Relaxed point defects in Be3SeS2 (Pmn21)

Each is one defect in a periodic cell, named by the atoms that it adds and removes. Nearby atoms may have rearranged, and its site needn't be the most stable one. Unless it was free, the lattice is the bulk crystal's, which may come from another functional.

One interstitial H atom (Be72HS48Se24, charge +1), loosely relaxed in r2SCAN:
145
Lattice="-7.0295 0 4.9576 7.0295 0 4.9576 0 31.6647 0" pbc="T T T"
Be -0.024 8.18 0.039
Be -0.016 11.581 0.04
Be -0.006 14.978 0.041
Be 0.005 18.375 0.037
Be 0.012 21.772 0.031
Be 0.013 25.155 0.044
Se 1.733 0.946 1.227
Se 1.733 4.692 1.229
S -1.747 25.203 1.241
Se -1.749 28.86 1.237
S -1.781 8.179 1.257
S 1.735 8.178 1.257
S -1.773 11.578 1.265
S 1.742 11.578 1.265
S -1.763 14.981 1.266
S 1.752 14.981 1.266
S -1.752 18.386 1.262
S 1.763 18.385 1.262
S -1.746 21.794 1.255
S 1.771 21.793 1.255
Be -1.858 30.779 2.335
Be 1.738 2.849 2.413
Be -1.795 2.851 2.414
Be -1.776 26.94 2.396
Be 1.797 26.93 2.394
Be 1.828 30.718 2.377
Be -1.784 6.519 2.529
Be 1.732 6.518 2.529
Be -1.778 9.888 2.517
Be 1.737 9.888 2.517
Be -1.768 13.282 2.52
Be 1.746 13.281 2.52
Be -1.758 16.677 2.518
Be 1.757 16.677 2.518
Be -1.749 20.074 2.512
Be 1.767 20.073 2.512
Be -1.747 23.478 2.508
Be 1.774 23.475 2.509
Se -0.033 31.046 3.54
Se -3.54 2.83 3.711
Se 3.485 2.84 3.699
Se -0.027 2.908 3.69
S -3.537 6.472 3.726
S -0.025 6.49 3.723
S 3.487 6.474 3.724
S -3.534 9.872 3.743
S -0.02 9.877 3.742
S 3.494 9.872 3.743
S -3.525 13.278 3.745
S -0.011 13.279 3.745
S 3.504 13.278 3.745
S -3.514 16.682 3.743
S 0 16.68 3.743
S 3.515 16.682 3.744
S -3.504 20.086 3.738
S 0.009 20.079 3.737
S 3.523 20.086 3.738
S -3.5 23.49 3.73
S 0.014 23.465 3.726
S 3.527 23.49 3.731
Se 0.012 26.908 3.678
Se -3.502 26.984 3.724
Se 3.526 26.985 3.72
Se -3.533 30.75 3.702
Se 3.518 30.74 3.709
H -0.304 30.057 4.64
Be -3.534 0.976 4.893
Be 3.479 0.988 4.872
Be -0.025 1.142 4.933
Be -3.537 4.743 4.892
Be 3.484 4.746 4.89
Be -0.026 4.78 4.902
Be -3.528 28.86 4.868
Be 3.539 28.855 4.876
Be -3.537 8.181 4.998
Be -0.023 8.19 4.999
Be 3.49 8.182 4.998
Be -3.531 11.581 4.998
Be -0.016 11.584 4.998
Be 3.498 11.582 4.998
Be -3.52 14.978 4.999
Be -0.006 14.978 4.999
Be 3.509 14.978 4.999
Be -3.509 18.374 4.995
Be 0.005 18.37 4.995
Be 3.519 18.374 4.995
Be -3.502 21.769 4.988
Be 0.012 21.756 4.991
Be 3.526 21.77 4.989
Be -3.5 25.143 5.004
Be 0.015 25.092 5.009
Be 3.527 25.144 5.004
Be 0.023 28.372 5.182
Se 5.234 0.98 6.147
Se -1.781 0.95 6.184
Se 1.737 0.951 6.176
Se -1.783 4.69 6.197
Se 1.733 4.689 6.197
Se 5.242 4.694 6.188
S -1.781 8.178 6.217
S 1.734 8.177 6.218
S -1.773 11.578 6.223
S 1.742 11.578 6.223
S -1.763 14.981 6.224
S 1.752 14.981 6.224
S -1.752 18.385 6.22
S 1.763 18.385 6.22
S -1.745 21.791 6.216
S 1.77 21.792 6.216
S -5.256 25.197 6.197
S -1.742 25.19 6.201
S 1.77 25.194 6.202
Se -5.271 28.845 6.189
Se -1.782 28.848 6.2
Se 1.799 28.848 6.206
Be -1.782 2.839 7.383
Be 1.736 2.837 7.38
Be -1.75 26.9 7.39
Be 1.778 26.913 7.388
Be -1.747 30.758 7.384
Be 1.728 30.758 7.377
Be -1.784 6.516 7.491
Be 1.733 6.516 7.491
Be -1.778 9.887 7.476
Be 1.737 9.887 7.476
Be -1.769 13.281 7.478
Be 1.747 13.281 7.478
Be -1.758 16.677 7.477
Be 1.757 16.677 7.476
Be -1.749 20.073 7.472
Be 1.767 20.074 7.472
Be -1.743 23.473 7.474
Be 1.77 23.475 7.473
Se -0.021 2.83 8.662
S -0.025 6.471 8.683
S -0.02 9.871 8.7
S -0.011 13.278 8.703
S 0 16.682 8.701
S 0.009 20.087 8.696
S 0.014 23.494 8.691
Se 0.012 26.996 8.676
Se -0.007 30.745 8.668
Be -0.02 0.975 9.842
Be -0.027 4.74 9.847
Be 0.001 28.871 9.848

One interstitial H atom (Be72HS48Se24, charge -1), loosely relaxed in r2SCAN:
145
Lattice="-7.0295 0 4.9576 7.0295 0 4.9576 0 31.6647 0" pbc="T T T"
Be -0.002 8.14 0.02
Be -0.002 11.562 0.019
Be -0.001 14.98 0.026
Be 0.004 18.392 0.043
Be -0.005 21.785 0.049
Be -0.005 25.201 0.064
S -1.759 8.151 1.244
S 1.756 8.15 1.244
S -1.759 11.557 1.249
S 1.756 11.556 1.249
Se -1.758 28.867 1.239
S -1.758 14.965 1.254
S 1.757 14.964 1.255
S -1.755 18.374 1.26
S 1.761 18.372 1.265
S -1.754 21.785 1.261
S 1.683 21.779 1.32
S -1.753 25.234 1.25
S 1.687 25.242 1.302
Be -1.759 2.781 2.42
Be 1.755 2.78 2.419
Be 1.747 26.98 2.434
Be -1.761 30.715 2.428
Be 1.757 30.715 2.429
Be -1.76 6.467 2.513
Be 1.755 6.467 2.513
Be -1.76 9.857 2.495
Be 1.755 9.857 2.496
Be -1.759 13.273 2.501
Be 1.755 13.272 2.501
Be -1.763 16.689 2.509
Be 1.757 16.688 2.508
Be -1.8 20.091 2.544
Be 1.742 20.084 2.529
Be -1.741 23.514 2.491
Be 1.73 23.517 2.546
Be -1.796 26.968 2.452
S -3.511 23.506 3.599
Se -3.516 2.808 3.707
Se -0.001 2.808 3.707
Se 3.513 2.809 3.706
S -3.517 6.443 3.714
S -0.002 6.443 3.714
S 3.513 6.444 3.713
S -3.517 9.847 3.726
S -0.002 9.848 3.726
S 3.513 9.848 3.726
S -3.516 13.258 3.73
S -0.002 13.26 3.731
S 3.513 13.26 3.731
S -3.515 16.664 3.737
S -0.002 16.669 3.737
S 3.514 16.67 3.738
S -3.513 20.087 3.749
S 3.516 20.082 3.748
Se -0.01 27.023 3.729
Se 3.518 27.012 3.726
Se -3.514 30.746 3.709
Se -0.002 30.743 3.709
Se 3.514 30.744 3.711
S -0.01 20.072 3.752
S -0.02 23.505 3.772
S 3.518 23.504 3.776
Se -3.513 26.989 3.759
Be -3.516 0.927 4.901
Be -0.002 0.928 4.903
Be 3.514 0.929 4.904
Be -3.517 4.689 4.882
Be -0.002 4.689 4.882
Be 3.513 4.689 4.882
Be -3.514 28.839 4.88
Be -0.001 28.867 4.919
Be 3.515 28.866 4.915
Be -3.517 8.14 4.977
Be -0.002 8.14 4.977
Be 3.513 8.14 4.977
Be -3.517 11.561 4.976
Be -0.002 11.562 4.976
Be 3.513 11.562 4.977
Be -3.516 14.98 4.981
Be -0.002 14.981 4.983
Be 3.513 14.98 4.984
Be -3.515 18.423 4.962
Be -0.004 18.392 5.002
Be 3.515 18.392 4.998
Be 0.008 21.785 5.004
Be 3.516 21.803 5.013
Be 0.008 25.2 5.022
Be 3.517 25.182 5.031
Be -3.511 22.288 5.313
Be -3.513 24.707 5.318
H -3.515 23.504 6.098
Se -5.273 0.932 6.185
Se -1.759 0.932 6.184
Se 1.756 0.932 6.183
Se 5.272 0.933 6.184
Se -5.274 4.657 6.188
Se -1.759 4.657 6.188
Se 1.756 4.656 6.188
Se 5.271 4.657 6.188
S -1.759 8.151 6.201
S 1.756 8.151 6.201
S -1.759 11.557 6.207
S 1.756 11.557 6.206
S -1.758 14.964 6.213
S 1.756 14.965 6.212
S -1.761 18.371 6.222
S 1.757 18.374 6.217
S 1.757 21.785 6.218
S 1.758 25.234 6.207
Se -5.266 28.873 6.194
Se -1.761 28.874 6.194
Se 1.759 28.868 6.198
S -1.676 21.777 6.279
S -1.684 25.239 6.26
Be -1.759 2.78 7.377
Be 1.756 2.78 7.377
Be 1.747 23.514 7.448
Be -1.744 26.979 7.389
Be 1.799 26.968 7.409
Be -1.759 30.716 7.387
Be 1.76 30.716 7.387
Be -1.759 6.467 7.471
Be 1.755 6.467 7.471
Be -1.759 9.857 7.453
Be 1.755 9.857 7.453
Be -1.759 13.272 7.459
Be 1.756 13.273 7.458
Be -1.758 16.688 7.466
Be 1.761 16.69 7.466
Be -1.741 20.082 7.488
Be 1.803 20.091 7.5
Be -1.722 23.515 7.506
Se -0.001 2.808 8.664
S -0.001 6.443 8.671
S -0.002 9.848 8.684
S -0.001 13.26 8.688
S 0.002 16.67 8.695
S 0.013 20.073 8.709
S 0.027 23.504 8.73
Se 0.012 27.024 8.687
Se 0.001 30.743 8.666
Be -0.002 4.689 9.84
Be -0.001 0.928 9.861
Be 0.002 28.868 9.877

One interstitial H atom (Be144HS96Se48, atomic moments summing to 0.6 μB), relaxed in r2SCAN:
289
Lattice="-7.0295 0 9.9151 7.0295 0 9.9151 0 31.6647 0" pbc="T T T"
Be 0 8.141 0.033
Be 0 11.56 0.026
Be 0.001 14.975 0.025
Be 0.001 18.389 0.024
Be 0 21.802 0.02
Be 0.001 25.195 0.045
Be -1.757 6.469 2.529
Be 1.758 6.468 2.529
Be -1.757 9.856 2.506
Be 1.758 9.856 2.506
Be -1.757 13.269 2.504
Be 1.758 13.269 2.504
Be -1.757 16.683 2.503
Be 1.759 16.684 2.504
Be -1.757 20.099 2.5
Be 1.76 20.099 2.504
Be -1.759 23.521 2.503
Be 1.742 23.519 2.484
Se 0.001 2.802 3.712
S 0 6.439 3.726
S 0.001 9.849 3.734
S 0.001 13.267 3.731
S 0.001 16.683 3.73
S -0.001 20.097 3.727
S -0.002 23.514 3.724
Se 0 27.013 3.712
Se 0.001 30.74 3.708
Be 0 0.937 4.913
Be 0 4.691 4.897
Be 0 28.878 4.908
Be -3.515 8.141 4.991
Be 0 8.141 4.991
Be 3.515 8.14 4.991
Be -3.514 11.56 4.984
Be 0 11.56 4.983
Be 3.515 11.559 4.984
Be -3.514 14.976 4.983
Be 0.001 14.975 4.982
Be 3.515 14.975 4.983
Be -3.514 18.39 4.981
Be 0 18.39 4.98
Be 3.516 18.393 4.98
Be -3.514 21.805 4.98
Be -0.01 21.802 4.975
Be 3.516 21.827 4.989
Be 3.516 25.136 5.042
Be -3.514 25.194 5.003
Be -0.018 25.199 4.997
H 3.515 23.622 5.984
Se -1.757 0.925 6.189
Se 1.757 0.927 6.19
Se -1.757 4.653 6.197
Se 1.757 4.654 6.196
S -1.757 8.148 6.212
S 1.758 8.148 6.212
S -1.757 11.561 6.211
S 1.758 11.561 6.211
S -1.756 14.976 6.209
S 1.758 14.975 6.209
S -1.756 18.391 6.208
S 1.758 18.39 6.207
S -1.759 21.812 6.208
S 1.738 21.802 6.209
S -1.762 25.224 6.201
S 1.719 25.244 6.209
Se -1.757 28.863 6.189
Se 1.759 28.867 6.187
Be -1.757 2.786 7.389
Be 1.757 2.787 7.389
Be -1.759 26.974 7.373
Be 1.751 26.989 7.379
Be -1.757 30.726 7.392
Be 1.758 30.728 7.391
Be -5.272 6.468 7.487
Be -1.757 6.468 7.487
Be 1.757 6.469 7.487
Be 5.273 6.469 7.487
Be -5.272 9.856 7.464
Be -1.757 9.856 7.464
Be 1.757 9.856 7.464
Be 5.272 9.856 7.464
Be -5.272 13.27 7.462
Be -1.757 13.27 7.462
Be 1.758 13.269 7.462
Be 5.273 13.269 7.462
Be -5.272 16.683 7.461
Be -1.757 16.683 7.461
Be 1.758 16.683 7.46
Be 5.273 16.683 7.46
Be -5.27 20.099 7.458
Be -1.757 20.099 7.458
Be 1.754 20.093 7.46
Be 5.277 20.093 7.46
Be -5.27 23.521 7.465
Be -1.758 23.521 7.465
Be 1.749 23.524 7.464
Be 5.282 23.524 7.464
Se -3.514 2.801 8.67
Se 0 2.801 8.67
Se 3.515 2.802 8.669
S -3.514 6.439 8.683
S 0 6.439 8.684
S 3.515 6.44 8.683
S -3.514 9.849 8.691
S 0.001 9.849 8.692
S 3.515 9.849 8.691
S -3.514 13.268 8.689
S 0.001 13.267 8.689
S 3.516 13.267 8.689
S -3.514 16.683 8.687
S 0.001 16.681 8.688
S 3.516 16.682 8.687
S -3.514 20.096 8.686
S 0 20.095 8.686
S 3.516 20.097 8.684
S -3.513 23.513 8.686
S -0.003 23.513 8.689
S 3.516 23.515 8.69
Se -3.514 27.012 8.675
Se -0.003 27.014 8.677
Se 3.516 27.013 8.67
Se -3.514 30.739 8.668
Se 0.001 30.74 8.667
Se 3.516 30.741 8.666
Be -3.514 0.937 9.872
Be 0 0.937 9.872
Be 3.515 0.938 9.871
Be -3.514 4.69 9.855
Be 0 4.69 9.855
Be 3.515 4.691 9.854
Be -3.515 8.141 9.948
Be 0 8.141 9.948
Be 3.515 8.141 9.948
Be -3.514 11.56 9.941
Be 0 11.56 9.941
Be 3.515 11.56 9.941
Be -3.514 14.976 9.94
Be 0 14.975 9.94
Be 3.515 14.976 9.94
Be -3.514 18.389 9.94
Be 0 18.389 9.939
Be 3.515 18.389 9.938
Be -3.514 21.803 9.935
Be 0.002 21.801 9.935
Be 3.516 21.804 9.937
Be -3.514 28.878 9.87
Be -0.001 28.879 9.869
Be 3.515 28.879 9.865
Be -3.514 25.194 9.96
Be 0.001 25.196 9.96
Be 3.516 25.196 9.961
Se -5.271 0.925 11.148
Se -1.757 0.925 11.148
Se 1.758 0.926 11.146
Se 5.273 0.926 11.146
Se 1.759 28.864 11.146
Se 5.273 28.864 11.146
Se -5.271 4.653 11.154
Se -1.757 4.653 11.155
Se 1.758 4.653 11.154
Se 5.273 4.653 11.154
S -5.272 8.148 11.169
S -1.757 8.148 11.169
S 1.758 8.148 11.169
S 5.273 8.148 11.169
S -5.272 11.561 11.168
S -1.757 11.561 11.168
S 1.758 11.561 11.168
S 5.273 11.561 11.168
S -5.271 14.976 11.167
S -1.757 14.976 11.167
S 1.758 14.976 11.167
S 5.273 14.976 11.167
S -5.271 18.391 11.167
S -1.756 18.391 11.167
S 1.759 18.391 11.165
S 5.273 18.391 11.165
S -5.274 21.805 11.16
S -1.753 21.805 11.16
S 1.759 21.81 11.164
S 5.273 21.81 11.164
S -5.273 25.228 11.154
S -1.754 25.228 11.154
S 1.759 25.226 11.156
S 5.273 25.226 11.156
Se -5.271 28.86 11.15
Se -1.756 28.86 11.15
Be -5.271 2.786 12.347
Be -1.758 2.786 12.347
Be 1.758 2.787 12.346
Be 5.272 2.787 12.346
Be -5.264 26.969 12.339
Be -1.763 26.969 12.339
Be 1.759 26.974 12.328
Be 5.272 26.974 12.328
Be 1.758 30.727 12.349
Be 5.272 30.727 12.349
Be -1.757 6.468 12.444
Be 1.758 6.469 12.444
Be -1.757 9.856 12.421
Be 1.758 9.856 12.421
Be -1.757 13.269 12.419
Be 1.758 13.269 12.419
Be -1.758 16.684 12.419
Be 1.758 16.683 12.418
Be -1.758 20.099 12.419
Be 1.759 20.099 12.415
Be -1.74 23.519 12.399
Be 1.761 23.521 12.418
Be -5.27 30.725 12.351
Be -1.759 30.725 12.351
Se -3.514 2.802 13.628
Se 0.001 2.802 13.627
Se 3.515 2.801 13.627
S -3.514 6.439 13.641
S 0.001 6.439 13.641
S 3.515 6.439 13.641
S -3.514 9.848 13.649
S 0.001 9.849 13.649
S 3.515 9.849 13.649
S -3.514 13.266 13.647
S 0.001 13.267 13.646
S 3.516 13.267 13.646
S -3.514 16.683 13.647
S 0.001 16.683 13.645
S 3.516 16.683 13.645
S -3.514 20.102 13.648
S 0.003 20.097 13.642
S 3.516 20.098 13.643
S -3.513 23.504 13.582
S 0.004 23.514 13.639
S 3.516 23.514 13.642
Se -3.514 26.989 13.647
Se 0.003 27.013 13.627
Se 3.516 27.011 13.629
Se -3.514 30.738 13.628
Se 0.001 30.74 13.624
Se 3.516 30.739 13.624
Be -3.514 0.937 14.83
Be 0.001 0.937 14.828
Be 3.515 0.937 14.829
Be -3.514 4.691 14.813
Be 0.001 4.691 14.812
Be 3.515 4.691 14.812
Be -3.514 28.867 14.82
Be 0.002 28.878 14.823
Be 3.516 28.877 14.823
Be 0 8.141 14.906
Be 0 11.56 14.899
Be 0 14.975 14.897
Be 0.001 18.39 14.895
Be 0.012 21.802 14.89
Be 0.019 25.199 14.912
Se -1.756 0.927 16.105
Se 1.758 0.925 16.104
Se -1.756 4.654 16.112
Se 1.758 4.653 16.112
S -1.757 8.148 16.127
S 1.758 8.148 16.127
S -1.757 11.561 16.126
S 1.758 11.561 16.126
S -1.757 14.975 16.125
S 1.758 14.976 16.124
S -1.756 18.39 16.122
S 1.758 18.391 16.123
S -1.735 21.802 16.124
S 1.762 21.812 16.123
S -1.717 25.244 16.124
S 1.765 25.224 16.117
Se -1.757 28.866 16.102
Se 1.759 28.863 16.104
Be -1.757 2.787 17.304
Be 1.758 2.786 17.304
Be -1.749 26.989 17.294
Be 1.76 26.974 17.288
Be -1.757 30.728 17.306
Be 1.758 30.726 17.307
Se 0.001 2.801 18.585
S 0.001 6.439 18.599
S 0.001 9.849 18.607
S 0.001 13.267 18.604
S 0.001 16.681 18.603
S 0.002 20.095 18.602
S 0.005 23.513 18.604
Se 0.005 27.014 18.592
Se 0.001 30.74 18.583
Be 0.001 0.937 19.787
Be 0.001 4.69 19.77
Be 0.002 28.879 19.784
